Relaxed surfaces of LiCu3 (P63/mmc)

Miller indices refer to the conventional cell with roughly a = 5.1 Å, c = 16.6 Å. A slab's termination, or an adsorbate's site, needn't be the most stable one. Unless it was free, the lattice is the bulk crystal's, which may come from another functional.

A (0001) slab (24 Cu and 8 Li atoms), relaxed in r2SCAN with the first 16 atoms held:
32
Lattice="5.0661 0 0 -2.533 4.3873 0 0 0 28.7162" pbc="T T F"
Li 0 0 11.227
Cu 2.533 0 11.227
Cu -1.267 2.194 11.227
Cu 1.267 2.194 11.227
Cu 1.267 0.732 13.294
Cu 3.799 0.732 13.294
Li 0 2.925 13.332
Cu 2.533 2.924 13.294
Cu 0 1.443 15.384
Li 2.533 1.462 15.384
Cu -1.283 3.666 15.384
Cu 1.283 3.666 15.384
Li 0 2.925 17.436
Cu 1.267 0.732 17.474
Cu 3.799 0.732 17.474
Cu 2.533 2.924 17.474
Li 0 2.925 6.492
Cu 1.279 0.739 7.182
Cu 3.787 0.739 7.182
Cu 2.533 2.91 7.182
Cu 0 1.489 9.149
Cu -1.244 3.643 9.149
Cu 1.244 3.643 9.149
Li 2.533 1.462 9.192
Li 0 0 19.507
Cu 2.533 0.025 19.549
Cu 1.288 2.181 19.549
Cu 3.778 2.181 19.549
Cu 0 1.451 21.52
Cu -1.277 3.662 21.52
Cu 1.277 3.662 21.52
Li 2.533 1.462 22.229

A (0001) slab (24 Cu and 8 Li atoms), relaxed in r2SCAN with the first 16 atoms held:
32
Lattice="5.0661 0 0 -2.533 4.3873 0 0 0 28.7006" pbc="T T F"
Cu 1.25 0.721 11.227
Cu 3.816 0.721 11.227
Li 0 2.925 11.227
Cu 2.533 2.944 11.227
Cu 0 1.463 13.317
Li 2.533 1.462 13.279
Cu -1.266 3.656 13.317
Cu 1.266 3.656 13.317
Li 0 0 15.384
Cu 2.533 0 15.384
Cu -1.267 2.194 15.384
Cu 1.267 2.194 15.384
Cu 1.267 0.732 17.451
Cu 3.799 0.732 17.451
Li 0 2.925 17.489
Cu 2.533 2.924 17.451
Li 0 0 6.428
Cu 2.533 0.012 7.16
Cu 1.277 2.188 7.16
Cu 3.789 2.188 7.16
Cu 0 1.437 9.129
Cu -1.288 3.669 9.129
Cu 1.288 3.669 9.129
Li 2.533 1.462 9.206
Cu 0 1.474 19.537
Li 2.533 1.462 19.5
Cu -1.256 3.65 19.537
Cu 1.256 3.65 19.537
Cu 1.278 0.738 21.523
Cu 3.788 0.738 21.523
Cu 2.533 2.911 21.523
Li 0 2.925 22.133

A (10-10) slab (72 Cu and 24 Li atoms), relaxed in r2SCAN with the first 44 atoms held:
96
Lattice="5.0661 0 0 0 16.6278 0 0 0 28.043" pbc="T T F"
Cu 1.283 4.157 11.457
Cu 3.783 4.157 11.457
Cu 1.266 10.381 11.467
Cu 3.8 10.381 11.467
Cu 1.266 14.561 11.467
Cu 3.8 14.561 11.467
Li 0 2.105 12.198
Cu 2.533 2.067 12.199
Li 0 6.209 12.198
Cu 2.533 6.247 12.199
Li 0 12.471 12.198
Cu 2.533 12.471 12.179
Cu 1.267 0 12.93
Cu 3.8 0 12.93
Cu 1.267 8.314 12.93
Cu 3.8 8.314 12.93
Cu 0 4.157 13.68
Li 2.533 4.157 13.661
Cu 0 10.381 13.66
Li 2.533 10.419 13.661
Li 2.533 14.522 13.661
Cu 0 14.561 13.66
Cu 1.267 2.067 14.392
Cu 3.799 2.067 14.392
Cu 1.267 6.247 14.392
Cu 3.799 6.247 14.392
Cu 1.25 12.471 14.402
Cu 3.816 12.471 14.402
Li 0 0 15.123
Cu 2.533 0 15.123
Li 0 8.314 15.123
Cu 2.533 8.314 15.123
Cu 1.25 4.157 15.845
Cu 3.816 4.157 15.845
Cu 1.267 10.381 15.855
Cu 3.799 10.381 15.855
Cu 1.267 14.561 15.855
Cu 3.799 14.561 15.855
Cu 0 2.067 16.586
Li 2.533 2.105 16.586
Cu 0 6.247 16.586
Li 2.533 6.209 16.586
Cu 0 12.471 16.566
Li 2.533 12.471 16.586
Li 2.533 1.88 7.304
Cu 1.223 4.157 7.282
Cu 3.843 4.157 7.282
Li 2.533 6.434 7.304
Cu 0 2.06 7.925
Cu 0 6.254 7.925
Cu 1.274 0 8.642
Cu 3.792 0 8.642
Cu 1.274 8.314 8.642
Cu 3.792 8.314 8.642
Li 0 10.632 8.738
Li 0 14.31 8.738
Li 0 4.157 9.348
Cu 2.533 4.157 9.298
Cu 2.533 10.354 9.343
Cu 2.533 14.588 9.343
Cu 1.291 2.073 10.006
Cu 3.775 2.073 10.006
Cu 1.291 6.24 10.006
Cu 3.775 6.24 10.006
Cu 1.303 12.471 10.036
Cu 3.763 12.471 10.036
Cu 0 8.342 10.754
Li 2.533 8.316 10.764
Cu 0 16.6 10.754
Li 2.533 16.626 10.764
Cu 1.291 8.327 17.319
Cu 3.775 8.327 17.319
Cu 1.291 16.615 17.319
Cu 3.775 16.615 17.319
Li 0 10.414 18.012
Li 0 14.528 18.012
Cu 2.533 4.157 18.116
Cu 2.533 10.343 18.056
Cu 2.533 14.599 18.056
Li 0 4.157 18.345
Cu 1.289 2.005 18.708
Cu 3.777 2.005 18.708
Cu 1.289 6.309 18.708
Cu 3.777 6.309 18.708
Cu 1.237 12.471 18.728
Cu 3.829 12.471 18.728
Cu 0 8.378 19.416
Cu 0 16.564 19.416
Li 2.533 0.161 20.105
Li 2.533 8.152 20.105
Cu 1.239 10.426 20.164
Cu 3.827 10.426 20.164
Cu 1.239 14.516 20.164
Cu 3.827 14.516 20.164
Cu 2.533 12.471 20.719
Li 0 12.471 21.424

A (10-12) slab (72 Cu and 24 Li atoms), relaxed in r2SCAN with the first 32 atoms held:
96
Lattice="5.0661 0 0 0 18.801 0 0 0 25.1425" pbc="T T F"
Cu 1.25 7.271 10.95
Cu 3.816 7.271 10.95
Cu 1.267 4.744 11.26
Cu 3.799 4.744 11.26
Li 2.533 9.431 11.252
Cu 0 9.465 11.27
Cu 1.267 2.234 11.588
Cu 3.8 2.234 11.588
Cu 1.267 11.634 11.588
Cu 3.8 11.634 11.588
Li 0 13.838 11.924
Cu 2.533 13.803 11.907
Cu 1.266 18.524 11.917
Cu 3.8 18.524 11.917
Cu 1.283 15.998 12.226
Cu 3.783 15.998 12.226
Cu 0 6.261 12.864
Li 2.533 6.252 12.882
Cu 2.533 3.721 13.199
Li 0 3.754 13.218
Cu 1.267 8.441 13.211
Cu 3.799 8.441 13.211
Cu 0 1.21 13.528
Li 2.533 1.21 13.528
Li 0 10.61 13.528
Cu 2.533 10.61 13.528
Cu 1.267 12.78 13.846
Cu 3.799 12.78 13.846
Li 0 17.466 13.839
Cu 2.533 17.5 13.858
Cu 0 14.96 14.192
Li 2.533 14.969 14.175
Li 0 11.573 6.863
Cu 1.275 9.29 7.177
Cu 3.791 9.29 7.177
Cu 1.262 6.793 7.424
Cu 3.804 6.793 7.424
Cu 2.533 11.521 7.49
Li 2.533 15.969 7.5
Cu 1.27 4.29 7.75
Cu 3.796 4.29 7.75
Cu 1.275 13.672 7.799
Cu 3.791 13.672 7.799
Cu 1.27 1.782 8.079
Cu 3.796 1.782 8.079
Cu 0 15.864 8.141
Cu 1.237 18.082 8.377
Cu 3.829 18.082 8.377
Li 0 8.277 9.018
Cu 2.533 8.284 9.013
Cu 0 5.761 9.298
Li 2.533 5.794 9.331
Cu 1.241 10.499 9.319
Cu 3.825 10.499 9.319
Li 0 3.263 9.64
Cu 2.533 3.256 9.628
Cu 0 12.637 9.645
Li 2.533 12.657 9.678
Li 2.533 0.722 9.971
Cu 0 0.763 9.965
Cu 1.283 14.838 9.97
Cu 3.783 14.838 9.97
Cu 2.533 16.988 10.232
Li 0 17.041 10.307
Cu 1.247 5.218 14.804
Cu 3.819 5.218 14.804
Li 0 7.378 15.095
Cu 1.28 2.732 15.206
Cu 3.786 2.732 15.206
Cu 2.533 7.431 15.159
Cu 1.266 0.182 15.471
Cu 3.8 0.182 15.471
Cu 1.283 9.548 15.458
Cu 3.783 9.548 15.458
Li 2.533 11.722 15.713
Cu 0 11.762 15.801
Cu 1.271 16.466 15.814
Cu 3.795 16.466 15.814
Cu 1.262 13.914 16.128
Cu 3.804 13.914 16.128
Cu 2.533 4.329 16.632
Cu 0 1.601 16.9
Cu 1.253 6.42 17.005
Cu 3.813 6.42 17.005
Cu 2.533 17.942 17.228
Li 0 4.147 17.263
Cu 0 8.522 17.305
Li 2.533 1.789 17.479
Cu 0 15.379 17.543
Cu 1.266 10.646 17.635
Cu 3.8 10.646 17.635
Cu 2.533 12.7 17.824
Li 0 17.966 17.819
Li 2.533 15.395 18.047
Li 2.533 8.418 18.094
Li 0 12.863 18.42

A (10-11) slab (72 Cu and 24 Li atoms), relaxed in r2SCAN with the first 36 atoms held:
96
Lattice="5.0661 0 0 2.533 17.1968 0 0 0 26.3336" pbc="T T F"
Cu 2.533 10.571 10.76
Li 5.066 10.566 10.779
Cu 1.267 3.988 11.312
Cu 3.799 3.988 11.312
Li 2.533 8.209 11.67
Cu 5.066 8.172 11.66
Cu 1.25 1.597 12.184
Cu 3.816 1.597 12.184
Cu 2.533 16.584 12.368
Li 5.066 16.621 12.377
Cu 2.533 5.8 12.547
Li 5.066 5.8 12.547
Cu 3.8 14.399 12.547
Cu 6.333 14.399 12.547
Li 2.533 12.176 12.717
Cu 5.066 12.213 12.726
Cu 3.816 10.004 12.91
Cu 6.316 10.004 12.91
Li 2.533 3.391 13.424
Cu 5.066 3.428 13.434
Cu 1.267 7.612 13.782
Cu 3.799 7.612 13.782
Cu 2.533 1.03 14.333
Li 5.066 1.035 14.314
Cu 3.799 16.024 14.488
Cu 6.333 16.024 14.488
Cu 1.267 5.24 14.668
Cu 3.8 5.24 14.668
Cu 2.533 13.839 14.668
Li 5.066 13.839 14.668
Cu 3.799 11.653 14.848
Cu 6.333 11.653 14.848
Li 2.533 9.446 15.021
Cu 5.066 9.451 15.003
Cu 1.266 2.869 15.554
Cu 3.8 2.869 15.554
Li 5.066 9.356 7.131
Cu 1.229 4.985 7.211
Cu 3.835 4.985 7.212
Li 5.067 0.455 7.557
Cu 2.532 9.572 7.671
Li 5.066 13.304 7.746
Li 2.533 7.041 7.934
Cu 1.299 2.672 8.018
Cu 3.769 2.672 8.018
Cu 2.534 0.497 8.232
Cu 5.066 6.841 8.329
Cu 3.794 15.519 8.398
Cu 6.339 15.519 8.399
Cu 2.533 13.391 8.552
Cu 3.822 11.243 8.713
Cu 6.308 11.243 8.713
Li 5.066 4.488 9.24
Cu 2.533 4.571 9.208
Cu 3.832 8.708 9.49
Cu 6.301 8.708 9.49
Cu 5.067 2.105 10.06
Li 2.534 2.164 10.102
Cu 6.354 17.151 10.25
Cu 3.78 17.151 10.25
Cu 1.285 6.376 10.419
Cu 3.781 6.376 10.419
Cu 5.068 14.948 10.434
Li 2.534 14.964 10.458
Cu 3.823 12.794 10.595
Cu 6.31 12.794 10.595
Cu 2.532 7.058 15.885
Li 5.065 7.064 15.903
Cu 1.3 0.519 16.481
Cu 3.765 0.519 16.482
Li 2.532 15.441 16.536
Cu 5.065 15.515 16.636
Li 2.532 4.727 16.758
Cu 5.065 4.691 16.786
Cu 3.782 13.248 16.784
Cu 6.348 13.248 16.783
Li 5.065 11.043 16.922
Cu 2.532 11.111 16.991
Cu 3.83 8.864 17.117
Cu 6.302 8.864 17.117
Cu 2.532 2.402 17.645
Li 5.066 2.19 17.979
Cu 1.257 6.539 18.043
Cu 3.807 6.539 18.043
Cu 2.533 16.821 18.363
Cu 3.811 14.801 18.659
Cu 6.321 14.801 18.659
Cu 1.296 4.229 18.792
Cu 3.769 4.229 18.792
Cu 5.066 12.63 18.803
Li 2.533 0.035 18.943
Cu 3.828 10.486 19.012
Cu 6.303 10.486 19.011
Cu 2.532 8.389 19.061
Li 2.533 12.697 19.535
Li 5.065 8.185 19.751
